Relaxed structures: P-62m Pt2Ge(10-11) on P63mc AlN(10-10)

2 cells of Pt2Ge(10-11) on 6 of AlN(10-10), with [11-2-3] along [2-42-3]; the film is strained by +5.0% and −3.6% in the plane and −0.4% along its normal. The learned potential PET-MAD placed the film on the substrate, for up to three pairs of terminations. DFT then relaxed up to 6 Å on each side of the interface, with the rest of the substrate held and the rest of the film rigid, and the same atoms of each slab alone.

The interface (84 Al, 24 Ge, 84 N and 48 Pt atoms), relaxed in r2SCAN+rVV10:
240
Lattice="6.2031 4.9718 0 -6.2031 9.9436 0 0 0 43.2" pbc="T T F"
N -0.002 3.088 6.725
N 3.1 3.088 6.725
N -3.103 8.06 6.725
N -0.002 8.06 6.725
N 3.1 8.06 6.725
N -0.002 13.032 6.725
Al -0.003 4.838 6.921
Al 3.099 4.838 6.921
Al -3.104 9.81 6.921
Al -0.003 9.81 6.921
Al 3.099 9.81 6.921
Al -0.003 14.782 6.921
Al -1.552 2.504 7.491
Al 1.55 2.504 7.491
Al -4.653 7.476 7.491
Al -1.552 7.476 7.491
Al 1.55 7.476 7.491
Al -1.552 12.448 7.491
N -1.553 5.576 7.554
N 1.548 5.576 7.554
N 4.65 5.576 7.554
N -4.655 10.548 7.554
N -1.553 10.548 7.554
N 1.548 10.548 7.554
N -1.552 3.065 9.365
N 1.55 3.065 9.365
Al -1.552 4.949 9.401
Al 1.55 4.949 9.401
Al 4.651 4.949 9.401
N -4.654 8.037 9.365
N -1.552 8.037 9.365
N 1.55 8.037 9.365
Al -4.654 9.921 9.401
Al -1.552 9.921 9.401
Al 1.55 9.921 9.401
N -1.552 13.008 9.365
Al -0.001 2.49 10.247
Al 3.1 2.489 10.247
Al -3.103 7.461 10.247
Al -0.001 7.461 10.247
Al 3.1 7.461 10.247
Al -0.001 12.433 10.247
N -0.002 0.586 10.251
N -3.103 5.558 10.251
N -0.002 5.558 10.251
N 3.1 5.558 10.251
N -3.103 10.53 10.251
N -0.002 10.53 10.251
N 0 3.066 12.045
N 3.102 3.066 12.045
Al 0 4.963 12.045
Al 3.102 4.963 12.045
N -3.102 8.038 12.045
N 0 8.038 12.045
N 3.102 8.038 12.045
Al -3.102 9.935 12.045
Al 0 9.935 12.045
Al 3.102 9.935 12.045
N 0 13.01 12.045
Al 0 14.907 12.045
Al 1.551 2.478 12.941
N -1.551 5.552 12.941
N 1.551 5.552 12.941
N 4.652 5.552 12.941
Al -1.551 7.449 12.941
Al 1.551 7.449 12.941
Al 4.652 7.449 12.941
N -4.652 10.524 12.941
N -1.551 10.524 12.941
N 1.551 10.524 12.941
Al -1.551 12.421 12.941
Al 1.551 12.421 12.941
N -1.551 3.066 14.732
N 1.551 3.066 14.732
Al -1.551 4.963 14.732
Al 1.551 4.963 14.732
Al 4.652 4.963 14.732
N -4.652 8.038 14.732
N -1.551 8.038 14.732
N 1.551 8.038 14.732
Al -4.652 9.935 14.732
Al -1.551 9.935 14.732
Al 1.551 9.935 14.732
N -1.551 13.01 14.732
N 0 0.58 15.627
Al 0 2.478 15.627
N -3.102 5.552 15.627
N 0 5.552 15.627
N 3.102 5.552 15.627
Al -3.102 7.449 15.627
Al 0 7.449 15.627
Al 3.102 7.449 15.627
N -3.102 10.524 15.627
N 0 10.524 15.627
Al -3.102 12.421 15.627
Al 0 12.421 15.627
N 0 3.066 17.418
N 3.102 3.066 17.418
Al 0 4.963 17.418
Al 3.102 4.963 17.418
N -3.102 8.038 17.418
N 0 8.038 17.418
N 3.102 8.038 17.418
Al -3.102 9.935 17.418
Al 0 9.935 17.418
Al 3.102 9.935 17.418
N 0 13.01 17.418
Al 0 14.907 17.418
Al 1.551 2.478 18.313
N -1.551 5.552 18.313
N 1.551 5.552 18.313
N 4.652 5.552 18.313
Al -1.551 7.449 18.313
Al 1.551 7.449 18.313
Al 4.652 7.449 18.313
N -4.652 10.524 18.313
N -1.551 10.524 18.313
N 1.551 10.524 18.313
Al -1.551 12.421 18.313
Al 1.551 12.421 18.313
N -1.567 3.071 20.093
N 1.565 3.079 20.094
Al -1.568 4.966 20.102
Al 1.557 4.98 20.11
Al 4.65 4.958 20.098
N -4.641 8.026 20.106
N -1.56 8.042 20.107
N 1.56 8.036 20.132
Al -4.648 9.925 20.096
Al -1.559 9.938 20.105
Al 1.553 9.936 20.122
N -1.555 13.004 20.11
Al -0.001 2.468 20.932
N 0.003 0.579 20.962
Al 3.098 2.486 21.021
N -3.102 5.536 21.049
N -0.021 5.578 20.955
N 3.12 5.557 21.005
Al -3.095 7.437 21.024
Al -0.014 7.463 21.009
Al 3.119 7.452 21.041
N -3.111 10.53 20.997
N -0.01 10.514 21
Al 0.004 12.409 20.988
N -0.013 3.1 22.661
Al -0.02 4.965 22.715
N 3.098 3.101 22.842
Al 3.129 4.98 22.822
Al 6.2 4.969 22.753
N -3.088 8.041 22.817
N -0.027 8.043 22.826
Al -3.118 9.932 22.782
Al -0.017 9.933 22.812
N 0.022 13.037 22.754
N 3.147 8.038 22.904
Al 3.067 9.924 22.877
N 1.53 5.58 23.47
N 4.688 5.574 23.643
Al 1.54 7.405 23.632
N -4.664 10.601 23.594
N -1.592 10.604 23.598
Al -1.425 2.443 23.712
Al 1.488 2.554 23.652
N -1.548 5.559 23.708
N 1.505 10.524 23.659
Al 1.541 12.39 23.688
Al -1.516 12.495 23.677
Al -1.564 7.483 23.805
Ge -1.208 4.795 25.42
Ge -4.921 10.196 25.46
Ge -1.533 10.414 25.518
Pt 1.357 5.523 25.595
Pt 0.291 2.956 25.769
Pt 5.136 5.632 25.83
Pt 0.957 10.305 25.828
Pt -4.48 7.948 26.029
Pt -0.893 12.714 26.062
Pt -1.374 8.143 26.174
Ge 1.164 7.884 26.34
Ge 3.277 4.178 26.489
Pt -3.392 11.687 26.623
Pt 3.312 9.104 27.054
Pt -0.617 5.885 27.509
Ge -3.036 6.59 27.5
Pt 2.906 6.383 27.751
Pt -3.249 9.323 27.986
Pt 0.56 1.19 28.108
Pt 1.476 3.968 28.144
Pt 0.718 11.579 28.292
Ge -1.328 2.61 28.584
Pt 0.986 8.777 28.703
Ge -1.169 9.974 29.075
Ge 0.609 13.847 29.207
Ge 0.909 6.332 29.362
Pt 4.578 5.055 29.464
Pt -1.718 7.489 29.46
Ge 2.4 2.498 29.843
Pt -1.14 4.585 29.985
Pt -1.38 12.144 30.109
Ge 2.651 9.954 30.192
Pt 2.956 7.469 30.474
Pt -3.484 10.085 30.535
Pt 1.97 4.702 30.881
Pt -4.233 7.188 30.881
Pt 0.299 2.365 31.252
Pt 0.299 9.823 31.252
Pt 0.009 6.907 31.621
Pt 0.009 14.365 31.621
Ge 4.068 5.649 31.881
Ge -2.135 8.135 31.881
Ge -0.22 4.479 32.472
Ge -0.22 11.936 32.472
Pt 3.722 3.175 32.554
Pt -2.481 5.661 32.554
Ge 1.788 8.288 32.751
Ge -4.415 10.774 32.751
Pt 4.151 7.774 33.109
Pt -2.052 10.26 33.109
Pt 1.705 5.86 33.596
Pt -4.498 8.346 33.596
Pt 1.203 2.885 33.856
Pt 1.203 10.343 33.856
Pt 5.614 5.546 34.061
Pt -0.589 8.032 34.061
Pt -0.845 5.277 34.84
Pt -0.845 12.735 34.84
Ge 3.348 4.215 34.879
Ge -2.855 6.701 34.879
Pt 3.523 6.611 35.602
Pt -2.68 9.096 35.602
Ge 1.047 6.761 35.936
Ge -5.156 9.247 35.936
Pt 2.906 9.391 35.885
Pt -3.297 11.877 35.885
Pt 0.342 1.593 36.335
Pt 1.235 4.262 36.262
Pt 0.342 9.051 36.335
Pt 1.234 11.719 36.262
Ge -1.185 3.443 36.487
Ge -1.185 10.901 36.487

The strained slab of P-62m Pt2Ge(10-11) alone (24 Ge and 48 Pt atoms), relaxed in r2SCAN+rVV10:
72
Lattice="6.2031 4.9718 0 -6.2031 9.9436 0 0 0 24" pbc="T T F"
Pt 1.505 5.246 6.52
Pt -4.691 7.731 6.527
Ge -0.476 3.788 6.796
Ge -0.476 11.248 6.797
Ge 1.187 7.592 7.013
Ge -5.01 10.078 7.02
Pt 1.611 2.489 7.153
Pt 1.609 9.946 7.155
Pt 5.224 6.396 7.477
Pt -0.98 8.884 7.48
Ge 3.267 4.167 7.884
Ge -2.938 6.644 7.899
Pt -0.639 6.1 7.979
Pt -0.641 13.556 7.977
Pt -2.337 3.922 8.35
Pt -2.337 11.378 8.353
Pt 2.719 6.43 8.783
Pt -3.481 8.914 8.789
Pt 1.024 4.076 9.314
Pt 1.015 11.534 9.315
Pt 0.983 1.236 9.609
Pt 0.986 8.695 9.611
Ge -1.286 2.203 9.956
Ge -1.284 9.66 9.96
Pt 4.421 4.689 10.346
Ge 0.613 6.279 10.292
Pt -1.783 7.171 10.346
Ge 0.611 13.738 10.293
Ge 2.567 2.513 10.946
Ge 2.568 9.967 10.955
Pt -1.293 4.426 11.051
Pt -1.296 11.885 11.054
Pt 2.764 7.405 11.502
Pt -3.441 9.893 11.504
Pt 1.919 4.629 11.871
Pt -4.284 7.115 11.871
Pt 0.248 2.292 12.242
Pt 0.248 9.75 12.242
Pt -0.042 6.834 12.611
Pt -0.042 14.292 12.611
Ge 4.017 5.576 12.871
Ge -2.186 8.062 12.871
Pt 3.671 3.101 13.544
Ge -0.271 4.406 13.462
Pt -2.532 5.587 13.544
Ge -0.271 11.863 13.462
Ge 1.737 8.215 13.741
Ge -4.466 10.701 13.741
Pt 4.1 7.701 14.099
Pt -2.103 10.187 14.099
Pt 1.654 5.787 14.586
Pt -4.55 8.273 14.586
Pt 1.152 2.812 14.846
Pt 1.152 10.27 14.846
Pt 5.562 5.473 15.051
Pt -0.641 7.959 15.051
Pt -0.896 5.204 15.83
Pt -0.896 12.662 15.83
Ge 3.297 4.142 15.869
Ge -2.906 6.628 15.869
Pt 3.472 6.537 16.592
Pt -2.731 9.023 16.592
Ge 0.996 6.687 16.926
Ge -5.207 9.173 16.926
Pt 2.855 9.318 16.875
Pt -3.348 11.804 16.875
Pt 0.291 1.52 17.325
Pt 1.183 4.189 17.252
Pt 0.291 8.978 17.325
Pt 1.183 11.646 17.252
Ge -1.237 3.37 17.477
Ge -1.236 10.828 17.477

The interface (84 Al, 24 Ge, 84 N and 48 Pt atoms), relaxed in r2SCAN+rVV10:
240
Lattice="6.2031 4.9718 0 -6.2031 9.9436 0 0 0 43.2" pbc="T T F"
N -0.002 3.088 6.7
N 3.1 3.088 6.7
N -3.103 8.06 6.7
N -0.002 8.06 6.7
N 3.1 8.06 6.7
N -0.002 13.032 6.7
Al -0.003 4.838 6.896
Al 3.099 4.838 6.896
Al -3.104 9.81 6.896
Al -0.003 9.81 6.896
Al 3.099 9.81 6.896
Al -0.003 14.782 6.896
Al -1.552 2.504 7.466
Al 1.55 2.504 7.466
N -1.553 5.576 7.53
N 1.548 5.576 7.53
N 4.65 5.576 7.53
Al -4.653 7.476 7.466
Al -1.552 7.476 7.466
Al 1.55 7.476 7.466
N -4.655 10.548 7.53
N -1.553 10.548 7.53
N 1.548 10.548 7.53
Al -1.552 12.448 7.466
N -1.552 3.065 9.34
N 1.55 3.065 9.34
N -4.654 8.037 9.34
N -1.552 8.037 9.34
N 1.55 8.037 9.34
N -1.552 13.008 9.34
Al -1.552 4.949 9.376
Al 1.55 4.949 9.376
Al 4.651 4.949 9.376
Al -4.654 9.921 9.376
Al -1.552 9.921 9.376
Al 1.55 9.921 9.376
N -0.002 0.586 10.226
Al -0.001 2.49 10.222
Al 3.1 2.489 10.222
N -3.103 5.558 10.226
N -0.002 5.558 10.226
N 3.1 5.558 10.226
Al -3.103 7.461 10.222
Al -0.001 7.461 10.222
Al 3.1 7.461 10.222
N -3.103 10.53 10.226
N -0.002 10.53 10.226
Al -0.001 12.433 10.222
N 0 3.066 12.021
N 3.102 3.066 12.021
Al 0 4.963 12.021
Al 3.102 4.963 12.021
N -3.102 8.038 12.021
N 0 8.038 12.021
N 3.102 8.038 12.021
Al -3.102 9.935 12.021
Al 0 9.935 12.021
Al 3.102 9.935 12.021
N 0 13.01 12.021
Al 0 14.907 12.021
Al 1.551 2.478 12.916
N -1.551 5.552 12.916
N 1.551 5.552 12.916
N 4.652 5.552 12.916
Al -1.551 7.449 12.916
Al 1.551 7.449 12.916
Al 4.652 7.449 12.916
N -4.652 10.524 12.916
N -1.551 10.524 12.916
N 1.551 10.524 12.916
Al -1.551 12.421 12.916
Al 1.551 12.421 12.916
N -1.551 3.066 14.707
N 1.551 3.066 14.707
Al -1.551 4.963 14.707
Al 1.551 4.963 14.707
Al 4.652 4.963 14.707
N -4.652 8.038 14.707
N -1.551 8.038 14.707
N 1.551 8.038 14.707
Al -4.652 9.935 14.707
Al -1.551 9.935 14.707
Al 1.551 9.935 14.707
N -1.551 13.01 14.707
N 0 0.58 15.602
Al 0 2.478 15.602
N -3.102 5.552 15.602
N 0 5.552 15.602
N 3.102 5.552 15.602
Al -3.102 7.449 15.602
Al 0 7.449 15.602
Al 3.102 7.449 15.602
N -3.102 10.524 15.602
N 0 10.524 15.602
Al -3.102 12.421 15.602
Al 0 12.421 15.602
N 0 3.066 17.393
N 3.102 3.066 17.393
Al 0 4.963 17.393
Al 3.102 4.963 17.393
N -3.102 8.038 17.393
N 0 8.038 17.393
N 3.102 8.038 17.393
Al -3.102 9.935 17.393
Al 0 9.935 17.393
Al 3.102 9.935 17.393
N 0 13.01 17.393
Al 0 14.907 17.393
Al 1.551 2.478 18.288
N -1.551 5.552 18.288
N 1.551 5.552 18.288
N 4.652 5.552 18.288
Al -1.551 7.449 18.288
Al 1.551 7.449 18.288
Al 4.652 7.449 18.288
N -4.652 10.524 18.288
N -1.551 10.524 18.288
N 1.551 10.524 18.288
Al -1.551 12.421 18.288
Al 1.551 12.421 18.288
N -1.56 3.071 20.077
N 1.556 3.078 20.089
Al -1.546 4.965 20.085
Al 1.557 4.976 20.11
Al 4.644 4.967 20.074
N -4.657 8.044 20.079
N -1.552 8.036 20.078
N 1.568 8.024 20.092
Al -4.651 9.946 20.073
Al -1.556 9.935 20.071
Al 1.563 9.925 20.071
N -1.571 13.016 20.076
N -0.012 0.606 20.944
N 0.009 10.525 20.932
Al -0.02 12.414 20.937
Al -0.009 2.502 20.957
Al 3.095 2.487 21.002
N -3.098 5.545 20.982
N -0.008 5.549 21.006
N 3.126 5.548 21.031
Al -3.103 7.442 20.966
Al 0.002 7.433 20.96
Al 3.12 7.449 21.012
N -3.103 10.537 20.957
Al 0.003 0.005 22.706
N -0.035 3.117 22.736
N 0.016 8.036 22.732
N -3.121 8.062 22.749
Al 0.006 9.916 22.704
N -0.079 13.039 22.709
N 3.096 3.077 22.846
Al -3.071 4.99 22.795
Al 3.139 4.958 22.849
N 3.151 8.049 22.833
Al -3.105 9.94 22.754
Al -0.035 5.008 22.851
N -1.528 10.492 23.528
N -4.664 10.594 23.497
N 1.528 10.615 23.538
Al 1.482 2.499 23.635
N 1.572 5.604 23.589
Al 1.493 12.51 23.554
N -1.596 5.656 23.721
Al -1.556 7.545 23.689
Al 1.55 7.462 23.654
Al -1.56 12.33 23.69
Al -1.48 2.528 23.781
N 4.736 5.538 23.777
Pt -1.345 9.435 25.345
Ge 5.364 4.684 25.451
Ge 1.613 10.525 25.454
Pt -4.642 10.737 25.65
Pt -2.311 4.611 25.698
Pt 1.894 5.475 25.693
Pt 0.047 3.221 25.867
Pt 1.018 12.91 25.923
Pt 1.183 8.188 26.01
Pt -1.568 12.371 26.213
Ge -0.376 5.819 26.536
Ge 2.379 3.149 26.603
Ge 3.494 7.2 26.634
Ge -3.167 9.034 26.883
Pt -0.669 1.072 27.377
Pt -1.076 7.955 27.556
Pt 0.268 10.435 27.601
Pt -3.484 6.658 27.704
Pt 3.11 5.07 28.088
Pt -3.432 11.096 28.147
Pt 2.863 8.949 28.201
Pt -5.359 8.703 28.588
Pt 0.885 3.307 28.731
Pt 0.644 6.136 28.723
Ge -1.099 11.967 29.058
Ge -1.248 4.515 29.395
Ge 0.616 8.58 29.502
Ge 0.555 0.996 29.64
Pt 4.392 7.037 29.725
Pt -1.667 9.682 29.751
Ge -3.985 7.149 30.098
Pt 4.787 4.144 30.21
Pt -1.594 6.815 30.228
Ge 2.405 4.665 30.392
Pt 2.658 2.215 30.778
Pt 2.658 9.672 30.778
Pt 1.862 6.906 31.151
Pt -4.341 9.391 31.151
Pt 0.191 4.568 31.523
Pt 0.191 12.026 31.523
Pt -0.066 1.786 31.995
Pt -0.066 9.244 31.995
Ge 3.952 7.829 32.138
Ge -2.252 10.315 32.138
Ge -0.261 6.767 32.643
Ge -0.261 14.225 32.643
Pt 3.668 5.374 32.76
Pt -2.536 7.86 32.76
Ge 1.813 3.049 33.075
Ge 1.813 10.506 33.075
Pt -1.975 4.926 33.358
Pt -1.974 12.383 33.358
Pt 1.803 8 33.758
Pt -4.4 10.486 33.758
Pt 1.131 5.163 34.096
Pt 1.131 12.62 34.096
Pt -0.296 2.901 34.802
Pt -0.297 10.359 34.802
Pt 5.357 5.074 34.977
Pt -0.847 7.56 34.977
Ge 3.166 5.952 35.331
Ge -3.038 8.438 35.331
Pt 2.916 3.462 35.592
Pt -3.287 5.948 35.592
Ge -0.917 5.09 35.941
Ge -0.917 12.548 35.941
Pt 3.455 8.242 36.011
Pt -2.748 10.728 36.011
Ge 1.139 1.554 36.191
Ge 1.139 9.012 36.191
Pt 1.089 6.528 36.497
Pt -5.114 9.014 36.497

The strained slab of P-62m Pt2Ge(10-11) alone (24 Ge and 48 Pt atoms), relaxed in r2SCAN+rVV10:
72
Lattice="6.2031 4.9718 0 -6.2031 9.9436 0 0 0 24" pbc="T T F"
Pt -4.963 10.185 6.527
Ge 0.71 2.569 6.586
Pt -3.019 12.432 6.639
Ge -0.799 13.594 6.839
Pt 1.371 7.717 6.859
Ge -2.7 9.651 7.031
Ge -0.584 6.139 7.052
Pt -4.693 7.541 7.055
Pt 1.433 4.787 7.307
Ge 1.425 10.068 7.409
Pt -1.226 3.742 7.503
Pt -0.819 11.104 7.69
Ge 3.18 6.412 7.916
Pt -0.988 8.298 8.136
Pt -0.693 1.114 8.195
Pt -2.624 6.024 8.394
Pt 3.52 4.006 8.899
Pt 2.686 8.48 9.14
Pt -3.468 11.18 9.091
Pt 0.109 13.658 9.248
Pt -3.5 8.374 9.328
Pt 0.811 6.327 9.511
Pt 0.801 3.399 9.768
Pt 0.921 10.959 9.864
Ge -1.374 4.48 10.121
Ge -1.406 11.967 10.275
Ge 0.616 0.939 10.519
Ge 0.59 8.515 10.575
Pt 4.511 6.989 10.714
Pt -1.597 9.559 10.706
Ge 2.371 4.749 11.077
Pt -1.333 6.647 11.278
Pt 4.722 4.229 11.425
Ge -3.702 7.114 11.444
Pt 2.66 2.158 11.772
Pt 2.66 9.616 11.772
Pt 1.863 6.849 12.145
Pt -4.34 9.335 12.145
Pt 0.193 4.512 12.516
Pt 0.193 11.969 12.516
Pt -0.064 1.73 12.988
Pt -0.064 9.187 12.988
Ge 3.953 7.772 13.131
Ge -2.25 10.258 13.131
Ge -0.259 6.71 13.636
Ge -0.259 14.168 13.636
Pt 3.669 5.317 13.754
Pt -2.534 7.803 13.754
Ge 1.814 2.992 14.069
Ge 1.814 10.45 14.069
Pt -1.973 4.869 14.352
Pt -1.973 12.327 14.352
Pt 1.805 7.943 14.751
Pt -4.398 10.429 14.751
Pt 1.133 5.106 15.089
Pt 1.133 12.564 15.089
Pt -0.295 2.844 15.796
Pt -0.295 10.302 15.796
Pt 5.358 5.018 15.97
Pt -0.845 7.503 15.97
Ge 3.167 5.896 16.325
Ge -3.036 8.382 16.325
Pt 2.917 3.405 16.586
Pt -3.286 5.891 16.586
Ge -0.915 5.033 16.935
Ge -0.915 12.491 16.935
Pt 3.456 8.186 17.005
Pt -2.747 10.672 17.005
Ge 1.14 1.498 17.185
Ge 1.14 8.955 17.185
Pt 1.091 6.471 17.491
Pt -5.112 8.957 17.491
